Relaxed structures from a DFT study of SiN(C(CH3)(NCH(CH3)2))(CH(CH3)2) adsorbed on Ni-terminated δ-Ni2Si(100) (axes b < a < c)

They can include metastable forms and reference structures, such as a clean host or a free molecule. Learned potentials proposed many of the starting structures, and made any amorphous part.

A slab (C8H17N2Ni72Si37), relaxed in rev-vdW-DF2 with the first 48 atoms held:
136
Lattice="13.1821 0 0 -5.6624 11.904 0 0 0 25" pbc="T T F"
Ni -0.02 1.707 6
Ni 10.021 3.691 6
Ni 6.881 5.675 6
Ni 3.74 7.659 6
Ni 0.599 9.643 6
Ni -2.542 11.627 6
Ni 4.464 1.849 6.646
Ni 1.323 3.833 6.646
Ni -1.818 5.817 6.646
Ni 8.223 7.801 6.646
Ni 5.083 9.785 6.646
Ni 1.942 11.769 6.646
Si 8.826 1.8 6.872
Si 5.686 3.784 6.872
Si 2.545 5.768 6.872
Si -0.596 7.752 6.872
Si -3.737 9.736 6.872
Si 6.305 11.72 6.872
Si 2.235 1.8 7.232
Si -0.905 3.784 7.232
Si 9.136 5.768 7.232
Si 5.995 7.752 7.232
Si 2.854 9.736 7.232
Si -0.286 11.72 7.232
Ni 11.055 1.849 7.459
Ni 7.914 3.833 7.459
Ni 4.773 5.817 7.459
Ni 1.632 7.801 7.459
Ni -1.508 9.785 7.459
Ni -4.649 11.769 7.459
Ni 6.571 1.707 8.104
Ni 3.43 3.691 8.104
Ni 0.289 5.675 8.104
Ni -2.851 7.659 8.104
Ni 7.19 9.643 8.104
Ni 4.049 11.627 8.104
Ni 3.47 0.277 8.508
Ni 0.33 2.261 8.508
Ni 10.371 4.245 8.508
Ni 7.23 6.229 8.508
Ni 4.09 8.213 8.508
Ni 0.949 10.197 8.508
Ni 12.169 0.135 9.154
Ni 9.028 2.119 9.154
Ni 5.887 4.103 9.154
Ni 2.747 6.087 9.154
Ni -0.394 8.071 9.154
Ni -3.535 10.055 9.154
Si 4.667 2.165 9.342
Si 1.526 4.153 9.325
Si -1.62 6.134 9.313
Si 8.418 8.127 9.345
Si 7.812 0.184 9.365
Si 5.285 10.107 9.355
Si 1.191 0.147 9.782
Si 11.232 2.126 9.79
Si 8.093 4.11 9.786
Si 4.958 6.101 9.787
Si 1.81 8.079 9.781
Si -1.332 10.07 9.775
Ni 5.564 0.104 9.928
Ni 2.415 2.102 9.93
Ni -0.719 4.076 9.901
Ni 9.315 6.059 9.9
Ni 6.177 8.043 9.93
Ni 3.039 10.021 9.933
Ni 10.04 0.239 10.54
Ni 6.902 2.219 10.536
Ni 3.752 4.215 10.528
Ni -2.553 8.174 10.548
Ni 7.52 10.165 10.537
Ni 0.621 6.17 10.626
Ni 0.007 1.743 11.046
Ni 10.06 3.745 11.031
Ni 6.917 5.709 11.044
Ni 3.769 7.698 11.047
Ni 0.631 9.688 11.035
Ni -2.509 11.689 11.021
Ni -1.823 5.789 11.538
Ni 4.462 1.838 11.567
Ni 1.264 3.829 11.583
Ni 8.214 7.773 11.579
Ni 5.074 9.763 11.584
Ni 1.934 11.744 11.597
Si -0.643 7.706 12.049
Si 2.543 5.755 12.117
Si 2.243 1.751 12.229
Ni 11.026 1.817 12.224
Si -0.96 3.768 12.213
Ni 7.927 3.787 12.215
Si 9.132 5.75 12.216
Ni 4.781 5.776 12.24
Ni 1.612 7.793 12.245
Ni -1.538 9.783 12.185
Ni -4.661 11.731 12.225
Si 8.777 1.7 12.348
Si 5.68 3.703 12.254
Si 5.989 7.731 12.257
Si -3.796 9.647 12.284
Si 2.855 9.721 12.262
Si 6.259 11.642 12.297
Si -0.294 11.711 12.259
Ni 6.545 1.665 12.912
Ni 3.431 3.628 12.907
Ni -2.84 7.614 12.908
Ni 7.16 9.597 12.903
Ni 4.035 11.574 12.92
Ni 0.196 5.64 13.151
Si 1.596 4.095 13.906
H -2.23 8.074 14.522
H 0.247 8.39 14.571
H 0.482 0.965 14.718
N -0.316 5.686 15.057
H -2.874 6.408 15.054
H 2.867 1.789 15.268
C -2.27 7.282 15.332
N 0.737 3.656 15.413
C 0.142 8.058 15.615
C 0.169 1.262 15.733
H 12.28 1.508 15.683
C -0.844 6.896 15.741
C -0.157 4.609 15.814
H 1.137 7.765 15.979
C 1.006 2.439 16.228
H -2.783 7.804 16.154
H -0.216 8.911 16.212
C 2.497 2.104 16.255
H 0.3 0.392 16.394
H 3.096 2.965 16.584
H -0.883 6.666 16.816
H 2.661 1.273 16.957
H -1.239 3.321 17.144
C -0.944 4.376 17.081
H -1.862 4.971 17.087
H 0.72 2.679 17.262
H -0.365 4.615 17.987

A slab (C8H17N2Ni72Si37), relaxed in rev-vdW-DF2 with the first 48 atoms held:
136
Lattice="13.1821 0 0 -5.6624 11.904 0 0 0 25" pbc="T T F"
Ni -0.02 1.707 6
Ni 10.021 3.691 6
Ni 6.881 5.675 6
Ni 3.74 7.659 6
Ni 0.599 9.643 6
Ni -2.542 11.627 6
Ni 4.464 1.849 6.646
Ni 1.323 3.833 6.646
Ni -1.818 5.817 6.646
Ni 8.223 7.801 6.646
Ni 5.083 9.785 6.646
Ni 1.942 11.769 6.646
Si 8.826 1.8 6.872
Si 5.686 3.784 6.872
Si 2.545 5.768 6.872
Si -0.596 7.752 6.872
Si -3.737 9.736 6.872
Si 6.305 11.72 6.872
Si 2.235 1.8 7.232
Si -0.905 3.784 7.232
Si 9.136 5.768 7.232
Si 5.995 7.752 7.232
Si 2.854 9.736 7.232
Si -0.286 11.72 7.232
Ni 11.055 1.849 7.459
Ni 7.914 3.833 7.459
Ni 4.773 5.817 7.459
Ni 1.632 7.801 7.459
Ni -1.508 9.785 7.459
Ni -4.649 11.769 7.459
Ni 6.571 1.707 8.104
Ni 3.43 3.691 8.104
Ni 0.289 5.675 8.104
Ni -2.851 7.659 8.104
Ni 7.19 9.643 8.104
Ni 4.049 11.627 8.104
Ni 3.47 0.277 8.508
Ni 0.33 2.261 8.508
Ni 10.371 4.245 8.508
Ni 7.23 6.229 8.508
Ni 4.09 8.213 8.508
Ni 0.949 10.197 8.508
Ni 12.169 0.135 9.154
Ni 9.028 2.119 9.154
Ni 5.887 4.103 9.154
Ni 2.747 6.087 9.154
Ni -0.394 8.071 9.154
Ni -3.535 10.055 9.154
Si 7.794 0.157 9.277
Si 4.641 2.172 9.34
Si 1.526 4.162 9.376
Si -1.616 6.139 9.366
Si 8.428 8.128 9.385
Si 5.294 10.083 9.369
Si 11.263 2.165 9.713
Si 8.096 4.136 9.745
Si 1.164 0.158 9.815
Si 4.961 6.086 9.81
Si 1.817 8.083 9.791
Si -1.34 10.066 9.795
Ni 5.556 0.112 9.895
Ni 2.397 2.088 9.935
Ni 9.315 6.066 9.947
Ni 3.042 10.033 9.931
Ni -0.712 4.082 9.958
Ni 6.18 8.025 9.953
Ni 10.181 0.224 10.53
Ni 0.624 6.194 10.543
Ni -2.533 8.179 10.543
Ni 7.521 10.14 10.537
Ni 6.789 2.294 10.606
Ni 3.734 4.202 10.552
Ni 10.078 3.748 10.987
Ni 3.793 7.725 11.044
Ni 0.611 9.673 11.048
Ni -2.523 11.695 11.045
Ni 6.949 5.586 11.128
Ni -0.191 1.722 11.161
Si 8.818 1.766 11.48
Ni 1.893 11.747 11.514
Ni 4.473 1.822 11.587
Ni 1.282 3.77 11.605
Ni -1.827 5.814 11.595
Ni 8.173 7.757 11.618
Ni 5.038 9.824 11.624
Si 2.211 1.764 12.25
Ni 4.75 5.779 12.218
Ni 1.63 7.764 12.214
Ni -1.557 9.762 12.221
Ni -4.699 11.73 12.216
Si -0.296 11.691 12.203
Si 5.713 3.693 12.282
Si -0.958 3.768 12.302
Si 2.48 5.661 12.299
Si 9.132 5.728 12.278
Si -0.639 7.692 12.322
Si 5.952 7.752 12.278
Si -3.82 9.639 12.328
Si 2.821 9.746 12.268
Ni 8.041 3.673 12.431
Si 6.184 11.738 12.366
Ni 10.815 1.934 12.586
Ni 3.429 3.64 12.906
Ni 0.254 5.631 12.907
Ni -2.886 7.611 12.914
Ni 7.122 9.639 12.905
Ni 3.886 11.722 12.937
Ni 6.662 1.611 13.105
Si 8.818 1.769 13.893
H 4.385 1.112 14.351
H 4.066 3.445 14.848
N 6.215 1.747 14.999
H 9.985 4.425 15.237
C 4.788 1.445 15.317
H 11.223 2.172 15.389
N 8.417 2.176 15.589
H 2.894 2.405 15.731
C 3.956 2.682 15.661
C 7.091 2.075 15.929
H -0.447 11.308 15.894
C 4.6 0.244 16.249
H -2.115 11.83 16.208
C 9.59 4.25 16.25
H 8.626 4.775 16.328
C 10.768 2.014 16.38
H 10.645 0.931 16.528
C 9.434 2.749 16.508
H 4.242 3.198 16.588
H 10.29 4.695 16.973
H 11.468 2.398 17.135
H 4.851 0.436 17.301
C 6.732 2.343 17.369
H 5.662 2.254 17.546
H 9.078 2.596 17.536
H 7.039 3.36 17.652
H 7.25 1.637 18.036

A slab (C8H17N2Ni72Si37), relaxed in rev-vdW-DF2 with the first 48 atoms held:
136
Lattice="13.1821 0 0 -5.6624 11.904 0 0 0 25" pbc="T T F"
Ni -0.02 1.707 6
Ni 10.021 3.691 6
Ni 6.881 5.675 6
Ni 3.74 7.659 6
Ni 0.599 9.643 6
Ni -2.542 11.627 6
Ni 4.464 1.849 6.646
Ni 1.323 3.833 6.646
Ni -1.818 5.817 6.646
Ni 8.223 7.801 6.646
Ni 5.083 9.785 6.646
Ni 1.942 11.769 6.646
Si 8.826 1.8 6.872
Si 5.686 3.784 6.872
Si 2.545 5.768 6.872
Si -0.596 7.752 6.872
Si -3.737 9.736 6.872
Si 6.305 11.72 6.872
Si 2.235 1.8 7.232
Si -0.905 3.784 7.232
Si 9.136 5.768 7.232
Si 5.995 7.752 7.232
Si 2.854 9.736 7.232
Si -0.286 11.72 7.232
Ni 11.055 1.849 7.459
Ni 7.914 3.833 7.459
Ni 4.773 5.817 7.459
Ni 1.632 7.801 7.459
Ni -1.508 9.785 7.459
Ni -4.649 11.769 7.459
Ni 6.571 1.707 8.104
Ni 3.43 3.691 8.104
Ni 0.289 5.675 8.104
Ni -2.851 7.659 8.104
Ni 7.19 9.643 8.104
Ni 4.049 11.627 8.104
Ni 3.47 0.277 8.508
Ni 0.33 2.261 8.508
Ni 10.371 4.245 8.508
Ni 7.23 6.229 8.508
Ni 4.09 8.213 8.508
Ni 0.949 10.197 8.508
Ni 12.169 0.135 9.154
Ni 9.028 2.119 9.154
Ni 5.887 4.103 9.154
Ni 2.747 6.087 9.154
Ni -0.394 8.071 9.154
Ni -3.535 10.055 9.154
Si -1.605 6.118 9.34
Si 8.407 8.096 9.295
Si 7.812 0.19 9.382
Si 4.668 2.169 9.365
Si 1.535 4.159 9.367
Si 5.259 10.102 9.367
Si 1.207 0.187 9.719
Si -1.314 10.076 9.748
Si 11.252 2.113 9.812
Si 8.094 4.108 9.793
Si 4.952 6.105 9.793
Si 1.794 8.085 9.811
Ni 5.568 0.104 9.945
Ni -0.714 4.057 9.922
Ni 9.326 6.059 9.904
Ni 6.187 8.048 9.937
Ni 2.422 2.103 9.952
Ni 3.021 10.019 9.953
Ni 10.02 0.235 10.536
Ni 6.903 2.217 10.54
Ni 3.757 4.217 10.541
Ni 7.434 10.273 10.526
Ni 0.617 6.168 10.556
Ni -2.42 8.101 10.622
Ni 10.074 3.743 11.04
Ni 3.775 7.731 11.044
Ni -2.507 11.711 10.986
Ni 0.06 1.575 11.15
Ni 6.914 5.718 11.05
Ni 0.493 9.666 11.127
Ni 8.251 7.758 11.549
Si -3.757 9.736 11.461
Ni 4.466 1.842 11.594
Ni 1.288 3.776 11.595
Ni -1.841 5.814 11.588
Ni 5.128 9.759 11.622
Ni 1.922 11.708 11.614
Ni 11.035 1.79 12.213
Si -0.923 3.737 12.224
Ni 7.913 3.789 12.208
Ni 4.747 5.799 12.214
Si 9.137 5.757 12.222
Ni 1.607 7.761 12.22
Si 8.773 1.69 12.322
Si 2.241 1.751 12.292
Si 5.65 3.72 12.321
Si 2.481 5.665 12.301
Si -0.686 7.738 12.293
Si 6.023 7.727 12.271
Si 2.867 9.697 12.277
Si -0.32 11.698 12.274
Ni -1.71 9.821 12.417
Si 6.357 11.623 12.355
Ni -4.492 11.598 12.546
Ni 6.543 1.657 12.912
Ni 3.405 3.642 12.906
Ni 0.24 5.644 12.906
Ni 7.322 9.549 12.942
Ni 4.066 11.566 12.904
Ni -2.928 7.662 13.199
Si -3.781 9.706 13.862
H 10.3 4.734 14.368
H -0.556 5.42 14.58
H 3.567 0.338 14.975
H 1.017 0.208 15.225
N -2.545 7.514 15.15
C 10.104 5.073 15.394
H 9.045 5.358 15.474
N -3.144 9.735 15.531
C -0.689 5.872 15.599
H -0.021 6.736 15.705
C -2.165 6.227 15.797
C -2.549 8.577 15.945
C -1.997 11.882 16.011
H 10.286 4.217 16.063
H -1.031 11.359 16.091
C -4.508 11.694 16.235
H -0.38 5.083 16.301
C -3.17 10.966 16.366
H 7.829 11.021 16.442
H 3.686 0.855 16.676
H -2.329 6.351 16.878
H 1.127 0.624 16.951
C -1.893 8.582 17.31
H -1.121 7.814 17.389
H -3.086 10.651 17.416
H -1.407 9.547 17.489
H -2.626 8.422 18.117

A slab (C8H17N2Ni72Si37), relaxed in rev-vdW-DF2 with the first 48 atoms held:
136
Lattice="13.1821 0 0 -5.6624 11.904 0 0 0 25" pbc="T T F"
Ni -0.02 1.707 6
Ni 10.021 3.691 6
Ni 6.881 5.675 6
Ni 3.74 7.659 6
Ni 0.599 9.643 6
Ni -2.542 11.627 6
Ni 4.464 1.849 6.646
Ni 1.323 3.833 6.646
Ni -1.818 5.817 6.646
Ni 8.223 7.801 6.646
Ni 5.083 9.785 6.646
Ni 1.942 11.769 6.646
Si 8.826 1.8 6.872
Si 5.686 3.784 6.872
Si 2.545 5.768 6.872
Si -0.596 7.752 6.872
Si -3.737 9.736 6.872
Si 6.305 11.72 6.872
Si 2.235 1.8 7.232
Si -0.905 3.784 7.232
Si 9.136 5.768 7.232
Si 5.995 7.752 7.232
Si 2.854 9.736 7.232
Si -0.286 11.72 7.232
Ni 11.055 1.849 7.459
Ni 7.914 3.833 7.459
Ni 4.773 5.817 7.459
Ni 1.632 7.801 7.459
Ni -1.508 9.785 7.459
Ni -4.649 11.769 7.459
Ni 6.571 1.707 8.104
Ni 3.43 3.691 8.104
Ni 0.289 5.675 8.104
Ni -2.851 7.659 8.104
Ni 7.19 9.643 8.104
Ni 4.049 11.627 8.104
Ni 3.47 0.277 8.508
Ni 0.33 2.261 8.508
Ni 10.371 4.245 8.508
Ni 7.23 6.229 8.508
Ni 4.09 8.213 8.508
Ni 0.949 10.197 8.508
Ni 12.169 0.135 9.154
Ni 9.028 2.119 9.154
Ni 5.887 4.103 9.154
Ni 2.747 6.087 9.154
Ni -0.394 8.071 9.154
Ni -3.535 10.055 9.154
Si 7.802 0.182 9.314
Si 4.657 2.175 9.344
Si 8.427 8.116 9.34
Si 5.287 10.104 9.322
Si 1.525 4.156 9.355
Si -1.611 6.136 9.364
Si 1.198 0.148 9.787
Si 11.233 2.128 9.779
Si 8.089 4.117 9.778
Si 4.951 6.097 9.784
Si 1.809 8.078 9.79
Si -1.328 10.062 9.786
Ni 5.555 0.11 9.9
Ni 2.415 2.091 9.928
Ni -0.723 4.069 9.935
Ni 9.323 6.055 9.929
Ni 6.175 8.05 9.932
Ni 3.041 10.027 9.899
Ni 6.868 2.227 10.548
Ni 3.759 4.212 10.539
Ni 0.616 6.191 10.54
Ni -2.52 8.171 10.535
Ni 7.514 10.164 10.53
Ni 10.042 0.216 10.612
Ni 0.01 1.743 11.046
Ni 10.046 3.738 11.038
Ni 6.913 5.727 11.026
Ni 3.763 7.689 11.046
Ni 0.64 9.701 11.032
Ni -2.506 11.659 11.045
Ni 1.942 11.742 11.541
Ni 4.444 1.825 11.576
Ni 1.31 3.81 11.583
Ni -1.828 5.79 11.595
Ni 8.221 7.785 11.566
Ni 5.038 9.763 11.572
Si 8.775 1.759 12.046
Si 6.305 11.701 12.11
Ni 11.031 1.841 12.232
Ni 7.878 3.824 12.205
Ni 4.758 5.775 12.228
Si 6.004 7.691 12.234
Ni 1.601 7.77 12.223
Ni -1.496 9.737 12.216
Si 2.81 9.716 12.207
Ni -4.641 11.723 12.242
Si -0.294 11.701 12.211
Si 2.223 1.778 12.255
Si 5.62 3.693 12.312
Si -0.909 3.767 12.266
Si 2.497 5.69 12.295
Si 9.127 5.754 12.259
Si -0.648 7.649 12.346
Si -3.743 9.65 12.253
Ni 6.558 1.654 12.902
Ni 3.392 3.644 12.908
Ni 0.273 5.62 12.919
Ni -2.879 7.613 12.911
Ni 7.193 9.569 12.913
Ni 4.012 11.575 13.096
Si 5.369 10.046 13.923
H 6.757 0.81 14.589
H 9.07 1.862 14.592
H 3.964 7.105 14.754
N 3.547 11.768 14.984
H 6.419 7.655 15.313
C 8.739 1.211 15.416
H 6.936 2.415 15.444
C 7.218 1.352 15.461
N 4.51 9.735 15.464
H 2.646 7.792 15.726
C 3.683 7.425 15.771
C 3.691 10.77 15.834
H 6.742 0.892 16.341
C 6.089 8.001 16.303
C 4.644 8.499 16.279
H 3.713 6.539 16.424
H 10.54 1.614 16.556
H 6.78 8.789 16.637
C 9.454 1.763 16.652
H 9.269 2.846 16.709
H 6.163 7.151 16.997
H 2.448 9.744 17.238
C 2.997 10.694 17.167
H 4.378 8.763 17.312
H 2.277 11.503 17.285
H 9.121 1.321 17.601
H 3.712 10.732 18.003
